Relaxed crystal structures

WN2 (P6422), relaxed in r2SCANh:
{"group": "P6_422", "cell": {"a": 5.794, "c": 6.372}, "sites": [["W", "3c", 0.5, 0, 0], ["N", "6j", 0.2112, 0.4224, 0.5]]}

OsW23N48 (C222), relaxed in r2SCANh:
{"group": "C222", "cell": {"a": 11.589, "b": 20.016, "c": 12.751}, "sites": [["Os", "2a", 0, 0, 0], ["W", "2b", 0, 0.5, 0], ["W", "2c", 0.5, 0, 0.5], ["W", "2d", 0, 0, 0.5], ["W", "4k", 0.25, 0.25, -0.0004], ["W", "4k", 0.25, 0.25, 0.4998], ["W", "8l", 0.1244, 0.1242, 0.1661], ["W", "8l", 0.6244, 0.1252, 0.1668], ["W", "8l", 0.1251, 0.1253, 0.6666], ["W", "8l", 0.6261, 0.1244, 0.6674], ["N", "8l", 0.0892, 0.0518, 0.0814], ["N", "8l", 0.592, 0.0527, 0.0832], ["N", "8l", 0.3408, 0.3038, 0.0826], ["N", "8l", 0.8426, 0.3023, 0.0836], ["N", "8l", 0.0916, 0.0528, 0.5836], ["N", "8l", 0.5917, 0.0526, 0.5836], ["N", "8l", 0.3428, 0.3024, 0.5831], ["N", "8l", 0.8401, 0.3032, 0.584], ["N", "8l", -0.0005, 0.1441, 0.2486], ["N", "8l", 0.4988, 0.1441, 0.2493], ["N", "8l", 0.2509, 0.3959, 0.2495], ["N", "8l", 0.7506, 0.3938, 0.2506]]}

UW23N48 (C222), relaxed in r2SCANh:
{"group": "C222", "cell": {"a": 11.589, "b": 20.211, "c": 12.811}, "sites": [["U", "2a", 0, 0, 0], ["W", "2b", 0, 0.5, 0], ["W", "2c", 0.5, 0, 0.5], ["W", "2d", 0, 0, 0.5], ["W", "4k", 0.25, 0.25, 0.001], ["W", "4k", 0.25, 0.25, 0.4986], ["W", "8l", 0.1283, 0.1312, 0.174], ["W", "8l", 0.6292, 0.1238, 0.1659], ["W", "8l", 0.1244, 0.1244, 0.6654], ["W", "8l", 0.6178, 0.1276, 0.6637], ["N", "8l", 0.096, 0.0591, 0.0935], ["N", "8l", 0.5912, 0.0525, 0.0834], ["N", "8l", 0.3453, 0.2985, 0.0859], ["N", "8l", 0.8374, 0.3051, 0.0817], ["N", "8l", 0.0913, 0.0523, 0.5833], ["N", "8l", 0.5904, 0.0539, 0.5823], ["N", "8l", 0.3343, 0.3058, 0.5818], ["N", "8l", 0.849, 0.2997, 0.5823], ["N", "8l", 0.0035, 0.1481, 0.259], ["N", "8l", 0.5087, 0.1443, 0.2535], ["N", "8l", 0.2429, 0.3877, 0.2524], ["N", "8l", 0.7428, 0.3963, 0.2445]]}

W24AsN47 (P1), relaxed in r2SCANh:
{"group": "P1", "cell": {"a": 11.614, "b": 11.533, "c": 12.674, "alpha": 90.91, "beta": 89, "gamma": 120.19}, "sites": [["As", "1a", 0.0739, 0.1182, 0.2199], ["W", "1a", 0.2494, -0.0017, -0.0024], ["W", "1a", 0.7395, 0.013, -0.0101], ["W", "1a", 0.2632, 0.5186, 0], ["W", "1a", 0.7411, 0.4908, 0.0004], ["W", "1a", 0.2406, 0.0053, 0.5073], ["W", "1a", 0.7623, 0.0024, 0.5023], ["W", "1a", 0.25, 0.5102, 0.4934], ["W", "1a", 0.7383, 0.4977, 0.4951], ["W", "1a", 0.9994, 0.2618, 0.1507], ["W", "1a", 0.5008, 0.238, 0.1728], ["W", "1a", -0.0023, 0.7371, 0.1606], ["W", "1a", 0.5087, 0.7707, 0.1679], ["W", "1a", 0.0144, 0.2531, 0.6685], ["W", "1a", 0.5009, 0.2491, 0.6621], ["W", "1a", -0.0115, 0.7446, 0.6691], ["W", "1a", 0.5015, 0.7437, 0.6617], ["W", "1a", 0.2539, 0.2521, 0.3384], ["W", "1a", 0.7534, 0.247, 0.3338], ["W", "1a", 0.246, 0.759, 0.3345], ["W", "1a", 0.7528, 0.7526, 0.3278], ["W", "1a", 0.2612, 0.2567, 0.8382], ["W", "1a", 0.7496, 0.2461, 0.8224], ["W", "1a", 0.247, 0.7508, 0.8253], ["W", "1a", 0.7393, 0.7448, 0.8392], ["N", "1a", 0.6094, 0.1966, 0.2479], ["N", "1a", 0.1037, 0.7035, 0.2462], ["N", "1a", 0.6117, 0.7257, 0.2466], ["N", "1a", 0.1254, 0.2179, 0.7465], ["N", "1a", 0.6296, 0.225, 0.7221], ["N", "1a", 0.0977, 0.7064, 0.7471], ["N", "1a", 0.597, 0.7015, 0.7527], ["N", "1a", 0.4033, 0.2788, 0.2658], ["N", "1a", 0.9009, 0.2903, 0.2517], ["N", "1a", 0.3944, 0.7944, 0.2559], ["N", "1a", 0.8946, 0.7835, 0.2421], ["N", "1a", 0.4122, 0.2916, 0.7631], ["N", "1a", 0.9095, 0.288, 0.7584], ["N", "1a", 0.3864, 0.7796, 0.7372], ["N", "1a", 0.8875, 0.786, 0.7583], ["N", "1a", 0.3871, 0.0947, 0.0894], ["N", "1a", 0.8936, 0.1531, 0.0461], ["N", "1a", 0.4145, 0.6361, 0.0721], ["N", "1a", 0.8902, 0.588, 0.0807], ["N", "1a", 0.3849, 0.0922, 0.5939], ["N", "1a", 0.9073, 0.1074, 0.5855], ["N", "1a", 0.4049, 0.6036, 0.5689], ["N", "1a", 0.8754, 0.6003, 0.5865], ["N", "1a", 0.1316, 0.4216, 0.0972], ["N", "1a", 0.6015, 0.3841, 0.0884], ["N", "1a", 0.1015, 0.8765, 0.0719], ["N", "1a", 0.6156, 0.9265, 0.095], ["N", "1a", 0.115, 0.3993, 0.5838], ["N", "1a", 0.5835, 0.3879, 0.5683], ["N", "1a", 0.0925, 0.8898, 0.5849], ["N", "1a", 0.618, 0.8929, 0.5863], ["N", "1a", 0.27, 0.4095, 0.3872], ["N", "1a", 0.7841, 0.3944, 0.4133], ["N", "1a", 0.2752, 0.9116, 0.4052], ["N", "1a", 0.8016, 0.8979, 0.4152], ["N", "1a", 0.2954, 0.4048, 0.9181], ["N", "1a", 0.7731, 0.3837, 0.9103], ["N", "1a", 0.2941, 0.9043, 0.9028], ["N", "1a", 0.7742, 0.8926, 0.9207], ["N", "1a", 0.2158, 0.135, 0.4465], ["N", "1a", 0.7225, 0.1084, 0.4218], ["N", "1a", 0.2086, 0.6273, 0.4317], ["N", "1a", 0.7066, 0.6048, 0.409], ["N", "1a", 0.2126, 0.1125, 0.9249], ["N", "1a", 0.6774, 0.0873, 0.8961], ["N", "1a", 0.2122, 0.6135, 0.9158], ["N", "1a", 0.703, 0.6028, 0.9249]]}

W24N47F (C2), relaxed in r2SCANh:
{"group": "C2", "cell": {"a": 11.436, "b": 20.024, "c": 12.713, "beta": 89.24}, "sites": [["F", "2a", 0, 0.1993, 0], ["W", "4c", 0.0026, -0.0007, 0.2458], ["W", "4c", 0.4943, 0.0021, 0.252], ["W", "4c", 0.2545, 0.2533, 0.2492], ["W", "4c", 0.763, 0.2442, 0.2419], ["W", "4c", 0.1028, 0.1236, 0.9328], ["W", "4c", 0.6315, 0.125, 0.9154], ["W", "4c", 0.3729, 0.3698, 0.9168], ["W", "4c", 0.8768, 0.3776, 0.9154], ["W", "4c", 0.1265, 0.1252, 0.4139], ["W", "4c", 0.6262, 0.1248, 0.4179], ["W", "4c", 0.3757, 0.3788, 0.4139], ["W", "4c", 0.8772, 0.3708, 0.4145], ["N", "4c", 0.0772, 0.0503, 0.8526], ["N", "4c", 0.6048, 0.0571, 0.8234], ["N", "4c", 0.3303, 0.2941, 0.8466], ["N", "4c", 0.8421, 0.3069, 0.8284], ["N", "4c", 0.0928, 0.0547, 0.3264], ["N", "4c", 0.5876, 0.0518, 0.3377], ["N", "4c", 0.3507, 0.3057, 0.3292], ["N", "4c", 0.8481, 0.3003, 0.3276], ["N", "4c", 0.906, 0.9379, 0.8229], ["N", "4c", 0.4138, 0.9524, 0.838], ["N", "4c", 0.1396, 0.1914, 0.8346], ["N", "4c", 0.654, 0.2016, 0.8397], ["N", "4c", 0.9, 0.9544, 0.3324], ["N", "4c", 0.4085, 0.9451, 0.3341], ["N", "4c", 0.165, 0.1992, 0.3345], ["N", "4c", 0.669, 0.1922, 0.3286], ["N", "4c", 0.2508, 0.397, 0.0014], ["N", "4c", 0.2484, 0.3907, 0.4993], ["N", "4c", 0.2291, 0.1076, 0.013], ["N", "4c", 0.251, 0.1032, 0.4962], ["N", "2a", 0, 0.6341, 0], ["N", "2a", 0, 0.8528, 0], ["N", "2a", 0, 0.3558, 0], ["N", "2b", 0, 0.1436, 0.5], ["N", "2b", 0, 0.6504, 0.5], ["N", "2b", 0, 0.8631, 0.5], ["N", "2b", 0, 0.3502, 0.5]]}

W24N47H (C2), relaxed in r2SCANh:
{"group": "C2", "cell": {"a": 11.4, "b": 19.989, "c": 12.669, "beta": 88.75}, "sites": [["H", "2a", 0, 0.1875, 0], ["W", "4c", 0.0037, 0.0042, 0.2509], ["W", "4c", 0.493, -0.0021, 0.2575], ["W", "4c", 0.2659, 0.2543, 0.245], ["W", "4c", 0.7576, 0.2442, 0.2352], ["W", "4c", 0.1036, 0.1236, 0.9377], ["W", "4c", 0.6307, 0.1196, 0.9117], ["W", "4c", 0.3738, 0.3756, 0.9143], ["W", "4c", 0.8756, 0.3767, 0.9177], ["W", "4c", 0.1286, 0.1316, 0.4168], ["W", "4c", 0.6245, 0.1246, 0.4146], ["W", "4c", 0.3791, 0.38, 0.4106], ["W", "4c", 0.8767, 0.3643, 0.4175], ["N", "4c", 0.0737, 0.054, 0.8496], ["N", "4c", 0.6072, 0.0531, 0.8162], ["N", "4c", 0.3359, 0.2978, 0.8471], ["N", "4c", 0.8313, 0.3049, 0.837], ["N", "4c", 0.0931, 0.0609, 0.3306], ["N", "4c", 0.5854, 0.0477, 0.3435], ["N", "4c", 0.3636, 0.3099, 0.3176], ["N", "4c", 0.842, 0.296, 0.3274], ["N", "4c", 0.9034, 0.9423, 0.8166], ["N", "4c", 0.4145, 0.949, 0.8345], ["N", "4c", 0.1423, 0.1964, 0.8493], ["N", "4c", 0.6437, 0.1984, 0.8398], ["N", "4c", 0.8993, 0.9598, 0.3381], ["N", "4c", 0.4082, 0.94, 0.3401], ["N", "4c", 0.1752, 0.2045, 0.3368], ["N", "4c", 0.6622, 0.1881, 0.3157], ["N", "4c", 0.2473, 0.402, -0.004], ["N", "4c", 0.2466, 0.3843, 0.4925], ["N", "4c", 0.2255, 0.1045, 0.0218], ["N", "4c", 0.2485, 0.1073, 0.5026], ["N", "2a", 0, 0.6236, 0], ["N", "2a", 0, 0.8623, 0], ["N", "2a", 0, 0.3531, 0], ["N", "2b", 0, 0.1534, 0.5], ["N", "2b", 0, 0.6516, 0.5], ["N", "2b", 0, 0.8636, 0.5], ["N", "2b", 0, 0.3402, 0.5]]}

W24N47Cl (C2), relaxed in r2SCANh:
{"group": "C2", "cell": {"a": 11.47, "b": 19.957, "c": 12.678, "beta": 90.24}, "sites": [["Cl", "2a", 0, 0.2146, 0], ["W", "4c", 0.0019, -0.0055, 0.2496], ["W", "4c", 0.4988, 0.0035, 0.2556], ["W", "4c", 0.2476, 0.2542, 0.2449], ["W", "4c", 0.761, 0.2411, 0.2409], ["W", "4c", 0.1058, 0.1186, 0.9306], ["W", "4c", 0.6297, 0.1261, 0.9155], ["W", "4c", 0.3711, 0.3701, 0.9161], ["W", "4c", 0.8717, 0.3865, 0.9166], ["W", "4c", 0.121, 0.128, 0.4103], ["W", "4c", 0.6245, 0.1288, 0.4217], ["W", "4c", 0.3714, 0.3765, 0.4176], ["W", "4c", 0.8777, 0.3693, 0.4113], ["N", "4c", 0.072, 0.0429, 0.8563], ["N", "4c", 0.5982, 0.0599, 0.8208], ["N", "4c", 0.3231, 0.2912, 0.8562], ["N", "4c", 0.8409, 0.3125, 0.8342], ["N", "4c", 0.0867, 0.0528, 0.3318], ["N", "4c", 0.5845, 0.0516, 0.3506], ["N", "4c", 0.3405, 0.3028, 0.3347], ["N", "4c", 0.8485, 0.2968, 0.3271], ["N", "4c", 0.9033, 0.9321, 0.812], ["N", "4c", 0.4004, 0.96, 0.8336], ["N", "4c", 0.1471, 0.1813, 0.826], ["N", "4c", 0.6585, 0.2034, 0.8426], ["N", "4c", 0.8954, 0.9509, 0.3331], ["N", "4c", 0.4121, 0.9417, 0.3271], ["N", "4c", 0.1513, 0.1992, 0.3213], ["N", "4c", 0.6597, 0.1937, 0.3261], ["N", "4c", 0.2538, 0.4039, -0.0014], ["N", "4c", 0.2487, 0.3906, 0.5061], ["N", "4c", 0.2325, 0.1035, 0.0122], ["N", "4c", 0.2508, 0.1117, 0.4902], ["N", "2a", 0, 0.6365, 0], ["N", "2a", 0, 0.8558, 0], ["N", "2a", 0, 0.3703, 0], ["N", "2b", 0, 0.1479, 0.5], ["N", "2b", 0, 0.6575, 0.5], ["N", "2b", 0, 0.8601, 0.5], ["N", "2b", 0, 0.3501, 0.5]]}

W24N47Cl (P1), relaxed in r2SCANh:
{"group": "P1", "cell": {"a": 11.527, "b": 11.763, "c": 13.073, "alpha": 67.93, "beta": 64.21, "gamma": 90.46}, "sites": [["Cl", "1a", 0.1782, 0.2108, 0.7833], ["W", "1a", 0.0497, 0.1191, 0.1253], ["W", "1a", 0.1865, 0.3731, 0.3811], ["W", "1a", 0.315, 0.6103, 0.6211], ["W", "1a", 0.4473, 0.8777, 0.8797], ["W", "1a", 0.5505, 0.1248, 0.1242], ["W", "1a", 0.6896, 0.3721, 0.3639], ["W", "1a", 0.8122, 0.6281, 0.6181], ["W", "1a", 0.9607, 0.8778, 0.859], ["W", "1a", 0.2933, 0.0662, 0.7057], ["W", "1a", 0.3841, 0.2867, 0.9507], ["W", "1a", 0.52, 0.5436, 0.1989], ["W", "1a", 0.6477, 0.79, 0.4475], ["W", "1a", 0.7805, 0.0378, 0.7091], ["W", "1a", 0.874, 0.293, 0.9728], ["W", "1a", 0.0202, 0.5415, 0.215], ["W", "1a", 0.1454, 0.7946, 0.4685], ["W", "1a", 0.4122, 0.3123, 0.6632], ["W", "1a", 0.5315, 0.5833, 0.908], ["W", "1a", 0.678, 0.8404, 0.1471], ["W", "1a", 0.7926, 0.0802, 0.4124], ["W", "1a", 0.9153, 0.335, 0.6701], ["W", "1a", 0.0528, 0.5783, 0.9181], ["W", "1a", 0.1697, 0.8376, 0.1714], ["W", "1a", 0.2965, 0.084, 0.4283], ["N", "1a", 0.4296, 0.4464, 0.9286], ["N", "1a", 0.569, 0.7037, 0.1751], ["N", "1a", 0.6823, 0.947, 0.4399], ["N", "1a", 0.8107, 0.1952, 0.7009], ["N", "1a", 0.9289, 0.4424, 0.9665], ["N", "1a", 0.064, 0.6922, 0.215], ["N", "1a", 0.1849, 0.9377, 0.4854], ["N", "1a", 0.4404, 0.2809, 0.7955], ["N", "1a", 0.5524, 0.5454, 0.047], ["N", "1a", 0.694, 0.8045, 0.2892], ["N", "1a", 0.7996, 0.0527, 0.5572], ["N", "1a", 0.9267, 0.3107, 0.8123], ["N", "1a", 0.0765, 0.5612, 0.0538], ["N", "1a", 0.1937, 0.8301, 0.304], ["N", "1a", 0.3437, 0.0848, 0.5482], ["N", "1a", 0.2049, 0.2357, 0.042], ["N", "1a", 0.3428, 0.4829, 0.3094], ["N", "1a", 0.4725, 0.7193, 0.5527], ["N", "1a", 0.6106, 0.9562, 0.8336], ["N", "1a", 0.6932, 0.2468, 0.0613], ["N", "1a", 0.8407, 0.4815, 0.3092], ["N", "1a", 0.9677, 0.7309, 0.5624], ["N", "1a", 0.1177, 0.9696, 0.8036], ["N", "1a", 0.3932, 0.9743, 0.7649], ["N", "1a", 0.4611, 0.1804, 0.0331], ["N", "1a", 0.6139, 0.441, 0.2622], ["N", "1a", 0.7472, 0.692, 0.5075], ["N", "1a", 0.8971, 0.9492, 0.7459], ["N", "1a", 0.9464, 0.1714, 0.049], ["N", "1a", 0.1041, 0.4293, 0.2845], ["N", "1a", 0.232, 0.6772, 0.5249], ["N", "1a", 0.5711, 0.3401, 0.5269], ["N", "1a", 0.6935, 0.6185, 0.7726], ["N", "1a", 0.8402, 0.8688, 0.0149], ["N", "1a", 0.9597, 0.0989, 0.2883], ["N", "1a", 0.0803, 0.3611, 0.5399], ["N", "1a", 0.2079, 0.5881, 0.7839], ["N", "1a", 0.3305, 0.8622, 0.0366], ["N", "1a", 0.4437, 0.0994, 0.2875], ["N", "1a", 0.3526, 0.4615, 0.6178], ["N", "1a", 0.454, 0.7212, 0.8816], ["N", "1a", 0.6038, 0.9801, 0.1172], ["N", "1a", 0.7307, 0.2234, 0.36], ["N", "1a", 0.8407, 0.4714, 0.6298], ["N", "1a", 0.9871, 0.718, 0.8729], ["N", "1a", 0.0898, 0.9682, 0.1256], ["N", "1a", 0.2174, 0.217, 0.3904]]}

W24N47Cl (P1), relaxed in r2SCAN:
{"group": "P1", "cell": {"a": 10.045, "b": 11.814, "c": 13.932, "alpha": 78.77, "beta": 89.85, "gamma": 65}, "sites": [["Cl", "1a", 0.0496, 0.0538, 0.1711], ["W", "1a", 0.1166, 0.7483, 0.1325], ["W", "1a", 0.2495, 0.5046, 0.7461], ["W", "1a", 0.3792, 0.2546, 0.3728], ["W", "1a", 0.487, 0.0039, -0.0013], ["W", "1a", 0.6359, 0.7427, 0.637], ["W", "1a", 0.7509, 0.4988, 0.2454], ["W", "1a", 0.8734, 0.255, 0.8793], ["W", "1a", 0.004, 0.011, 0.4847], ["W", "1a", 0.1466, 0.1948, 0.0824], ["W", "1a", 0.2677, 0.9556, 0.6852], ["W", "1a", 0.3964, 0.7186, 0.3095], ["W", "1a", 0.5157, 0.4614, 0.9365], ["W", "1a", 0.6499, 0.206, 0.5589], ["W", "1a", 0.7496, 0.948, 0.1922], ["W", "1a", 0.9064, 0.7034, 0.8202], ["W", "1a", 0.0202, 0.4582, 0.4373], ["W", "1a", 0.2309, 0.0538, 0.2913], ["W", "1a", 0.3311, 0.7975, 0.9348], ["W", "1a", 0.4873, 0.5451, 0.5616], ["W", "1a", 0.6078, 0.2901, 0.1871], ["W", "1a", 0.7306, 0.0428, 0.8187], ["W", "1a", 0.8544, 0.7934, 0.4404], ["W", "1a", 0.9917, 0.5306, 0.0756], ["W", "1a", 0.1048, 0.29, 0.6869], ["N", "1a", 0.2475, 0.8745, 0.8082], ["N", "1a", 0.4023, 0.647, 0.4391], ["N", "1a", 0.5211, 0.3737, 0.0622], ["N", "1a", 0.6664, 0.1229, 0.6884], ["N", "1a", 0.7489, 0.8664, 0.3189], ["N", "1a", 0.9399, 0.6003, 0.9445], ["N", "1a", 0.017, 0.3714, 0.5607], ["N", "1a", 0.3619, 0.8899, 0.2936], ["N", "1a", 0.4612, 0.631, 0.9382], ["N", "1a", 0.5955, 0.3776, 0.5527], ["N", "1a", 0.7065, 0.1168, 0.1901], ["N", "1a", 0.851, 0.8713, 0.8268], ["N", "1a", 0.9767, 0.625, 0.4417], ["N", "1a", 0.1018, 0.3539, 0.1003], ["N", "1a", 0.2297, 0.1214, 0.6883], ["N", "1a", 0.2443, 0.7139, 0.24], ["N", "1a", 0.377, 0.4497, 0.8573], ["N", "1a", 0.5095, 0.1885, 0.4846], ["N", "1a", 0.6159, 0.9354, 0.1094], ["N", "1a", 0.7597, 0.6913, 0.7501], ["N", "1a", 0.8813, 0.4529, 0.3534], ["N", "1a", 0.0023, 0.2147, 0.9842], ["N", "1a", 0.1352, 0.9547, 0.595], ["N", "1a", 0.3214, 0.1374, 0.0296], ["N", "1a", 0.4577, 0.872, 0.6519], ["N", "1a", 0.5716, 0.6249, 0.2629], ["N", "1a", 0.6984, 0.3929, 0.8906], ["N", "1a", 0.8284, 0.1399, 0.5065], ["N", "1a", 0.9315, 0.8678, 0.1482], ["N", "1a", 0.0778, 0.6433, 0.7591], ["N", "1a", 0.2058, 0.383, 0.3955], ["N", "1a", 0.337, 0.1309, 0.3345], ["N", "1a", 0.4337, 0.8815, 0.9729], ["N", "1a", 0.606, 0.6062, 0.6133], ["N", "1a", 0.7327, 0.3563, 0.2228], ["N", "1a", 0.8352, 0.1162, 0.8687], ["N", "1a", 0.9657, 0.878, 0.4622], ["N", "1a", 0.1017, 0.6002, 0.1251], ["N", "1a", 0.2084, 0.3726, 0.7265], ["N", "1a", 0.0889, 0.0679, 0.3805], ["N", "1a", 0.1864, 0.8035, 0.0191], ["N", "1a", 0.3385, 0.554, 0.6408], ["N", "1a", 0.4615, 0.32, 0.2715], ["N", "1a", 0.5721, 0.0583, 0.8933], ["N", "1a", 0.7227, 0.8009, 0.5344], ["N", "1a", 0.822, 0.5666, 0.1382], ["N", "1a", 0.9604, 0.2967, 0.7684]]}

W24N47Br (P1), relaxed in r2SCAN:
{"group": "P1", "cell": {"a": 11.547, "b": 11.811, "c": 13.088, "alpha": 67.83, "beta": 64.22, "gamma": 90.39}, "sites": [["Br", "1a", 0.1685, 0.2161, 0.7785], ["W", "1a", 0.0484, 0.1185, 0.1237], ["W", "1a", 0.1865, 0.3733, 0.3847], ["W", "1a", 0.3163, 0.6118, 0.619], ["W", "1a", 0.4512, 0.8778, 0.881], ["W", "1a", 0.5475, 0.1238, 0.1256], ["W", "1a", 0.6947, 0.3734, 0.3624], ["W", "1a", 0.8085, 0.6275, 0.6199], ["W", "1a", 0.9646, 0.8767, 0.8589], ["W", "1a", 0.2973, 0.063, 0.7055], ["W", "1a", 0.3825, 0.2873, 0.9507], ["W", "1a", 0.5205, 0.5435, 0.2011], ["W", "1a", 0.6461, 0.7934, 0.4467], ["W", "1a", 0.7844, 0.0365, 0.7083], ["W", "1a", 0.8675, 0.293, 0.9764], ["W", "1a", 0.0247, 0.5418, 0.2134], ["W", "1a", 0.1431, 0.7938, 0.4699], ["W", "1a", 0.416, 0.3143, 0.6603], ["W", "1a", 0.5289, 0.5821, 0.911], ["W", "1a", 0.6788, 0.8414, 0.1455], ["W", "1a", 0.7951, 0.0804, 0.4111], ["W", "1a", 0.9091, 0.3358, 0.6711], ["W", "1a", 0.0522, 0.5763, 0.9181], ["W", "1a", 0.1711, 0.8397, 0.1696], ["W", "1a", 0.2931, 0.0807, 0.432], ["N", "1a", 0.4266, 0.4462, 0.9309], ["N", "1a", 0.5694, 0.7048, 0.1744], ["N", "1a", 0.6818, 0.9507, 0.4373], ["N", "1a", 0.8089, 0.1947, 0.6996], ["N", "1a", 0.9258, 0.4415, 0.9689], ["N", "1a", 0.0692, 0.6933, 0.2109], ["N", "1a", 0.1795, 0.9354, 0.4904], ["N", "1a", 0.441, 0.2836, 0.7944], ["N", "1a", 0.5495, 0.5434, 0.0506], ["N", "1a", 0.6934, 0.8059, 0.2885], ["N", "1a", 0.8014, 0.05, 0.5572], ["N", "1a", 0.9157, 0.3117, 0.8159], ["N", "1a", 0.0783, 0.5594, 0.0528], ["N", "1a", 0.1903, 0.8329, 0.3046], ["N", "1a", 0.3469, 0.0793, 0.5485], ["N", "1a", 0.203, 0.2358, 0.0401], ["N", "1a", 0.3441, 0.4806, 0.3151], ["N", "1a", 0.4706, 0.7245, 0.5522], ["N", "1a", 0.6168, 0.9511, 0.8354], ["N", "1a", 0.6867, 0.2473, 0.0678], ["N", "1a", 0.8451, 0.4826, 0.3096], ["N", "1a", 0.9661, 0.7265, 0.565], ["N", "1a", 0.1245, 0.9626, 0.8064], ["N", "1a", 0.401, 0.9762, 0.7641], ["N", "1a", 0.4596, 0.1805, 0.0329], ["N", "1a", 0.6184, 0.4434, 0.2612], ["N", "1a", 0.7446, 0.6956, 0.5088], ["N", "1a", 0.9056, 0.9531, 0.7429], ["N", "1a", 0.9416, 0.171, 0.0506], ["N", "1a", 0.1097, 0.4306, 0.2829], ["N", "1a", 0.2329, 0.6774, 0.5225], ["N", "1a", 0.5754, 0.3378, 0.5262], ["N", "1a", 0.6909, 0.6177, 0.7751], ["N", "1a", 0.8422, 0.8688, 0.0139], ["N", "1a", 0.9618, 0.0959, 0.2878], ["N", "1a", 0.0759, 0.365, 0.5416], ["N", "1a", 0.2063, 0.5849, 0.783], ["N", "1a", 0.3344, 0.8659, 0.0369], ["N", "1a", 0.437, 0.0949, 0.2893], ["N", "1a", 0.3613, 0.466, 0.612], ["N", "1a", 0.4518, 0.7202, 0.8852], ["N", "1a", 0.6051, 0.9815, 0.1152], ["N", "1a", 0.7374, 0.2259, 0.3567], ["N", "1a", 0.8322, 0.4703, 0.6304], ["N", "1a", 0.9866, 0.7163, 0.873], ["N", "1a", 0.0901, 0.9688, 0.1216], ["N", "1a", 0.2148, 0.2157, 0.398]]}

W24N47Cl (P1), relaxed in r2SCANh:
{"group": "P1", "cell": {"a": 9.887, "b": 11.809, "c": 13.908, "alpha": 79.65, "beta": 89.85, "gamma": 64.78}, "sites": [["Cl", "1a", 0.3678, 0.2503, 1.0268], ["W", "1a", 0.1173, 0.7339, 0.12], ["W", "1a", 0.2544, 0.5023, 0.7713], ["W", "1a", 0.3816, 0.2437, 0.3664], ["W", "1a", 0.4639, 0.0265, 0.0085], ["W", "1a", 0.6344, 0.7402, 0.625], ["W", "1a", 0.7537, 0.4865, 0.27], ["W", "1a", 0.8861, 0.2426, 0.8685], ["W", "1a", 0.0005, 0.0112, 0.4972], ["W", "1a", 0.1628, 0.1894, 0.0552], ["W", "1a", 0.2815, 0.9649, 0.6866], ["W", "1a", 0.3779, 0.6986, 0.3194], ["W", "1a", 0.5491, 0.4731, 0.9416], ["W", "1a", 0.636, 0.2048, 0.5651], ["W", "1a", 0.7608, 0.9583, 0.1825], ["W", "1a", 0.8856, 0.7041, 0.8251], ["W", "1a", 0.0364, 0.4645, 0.4394], ["W", "1a", 0.2294, 0.0343, 0.3058], ["W", "1a", 0.3459, 0.8007, 0.9361], ["W", "1a", 0.4594, 0.5432, 0.5674], ["W", "1a", 0.6275, 0.287, 0.1883], ["W", "1a", 0.7038, 0.0465, 0.817], ["W", "1a", 0.8625, 0.796, 0.4355], ["W", "1a", 0.9645, 0.5304, 0.0686], ["W", "1a", 0.1212, 0.2944, 0.6945], ["N", "1a", 0.1632, 0.096, 0.1727], ["N", "1a", 0.2678, 0.884, 0.8094], ["N", "1a", 0.3645, 0.6222, 0.4442], ["N", "1a", 0.5534, 0.3987, 0.0698], ["N", "1a", 0.6306, 0.1197, 0.6881], ["N", "1a", 0.7731, 0.8865, 0.3124], ["N", "1a", 0.8696, 0.6224, 0.9463], ["N", "1a", 0.0606, 0.3886, 0.5699], ["N", "1a", 0.3482, 0.8633, 0.3223], ["N", "1a", 0.501, 0.6436, 0.9335], ["N", "1a", 0.5772, 0.3741, 0.5672], ["N", "1a", 0.7405, 0.1226, 0.1706], ["N", "1a", 0.8223, 0.8752, 0.825], ["N", "1a", 0.9967, 0.6336, 0.4271], ["N", "1a", 0.0648, 0.365, 0.0637], ["N", "1a", 0.2511, 0.1291, 0.6895], ["N", "1a", 0.2366, 0.7006, 0.2326], ["N", "1a", 0.4049, 0.459, 0.8685], ["N", "1a", 0.5071, 0.1894, 0.4788], ["N", "1a", 0.5918, 0.9646, 0.1181], ["N", "1a", 0.7693, 0.6824, 0.7331], ["N", "1a", 0.8793, 0.4531, 0.3796], ["N", "1a", 0.045, 0.171, 0.9656], ["N", "1a", 0.1404, 0.9655, 0.6002], ["N", "1a", 0.4682, 0.8796, 0.6456], ["N", "1a", 0.5649, 0.6098, 0.2821], ["N", "1a", 0.7353, 0.3858, 0.8981], ["N", "1a", 0.8258, 0.1394, 0.5223], ["N", "1a", 0.9296, 0.8638, 0.1275], ["N", "1a", 0.0831, 0.6343, 0.7959], ["N", "1a", 0.2078, 0.3811, 0.3808], ["N", "1a", 0.3385, 0.1132, 0.3442], ["N", "1a", 0.4182, 0.8965, -0.0091], ["N", "1a", 0.577, 0.6165, 0.6046], ["N", "1a", 0.7434, 0.3379, 0.2558], ["N", "1a", 0.8149, 0.1251, 0.8562], ["N", "1a", 0.964, 0.8742, 0.4861], ["N", "1a", 0.0965, 0.5908, 0.1088], ["N", "1a", 0.2142, 0.3651, 0.7638], ["N", "1a", 0.0708, 0.0628, 0.3816], ["N", "1a", 0.2008, 0.7813, 0.0103], ["N", "1a", 0.3156, 0.5551, 0.6542], ["N", "1a", 0.4707, 0.2917, 0.261], ["N", "1a", 0.5489, 0.0641, 0.8952], ["N", "1a", 0.7187, 0.7882, 0.5163], ["N", "1a", 0.8255, 0.5448, 0.1616], ["N", "1a", 0.9556, 0.2911, 0.7535]]}
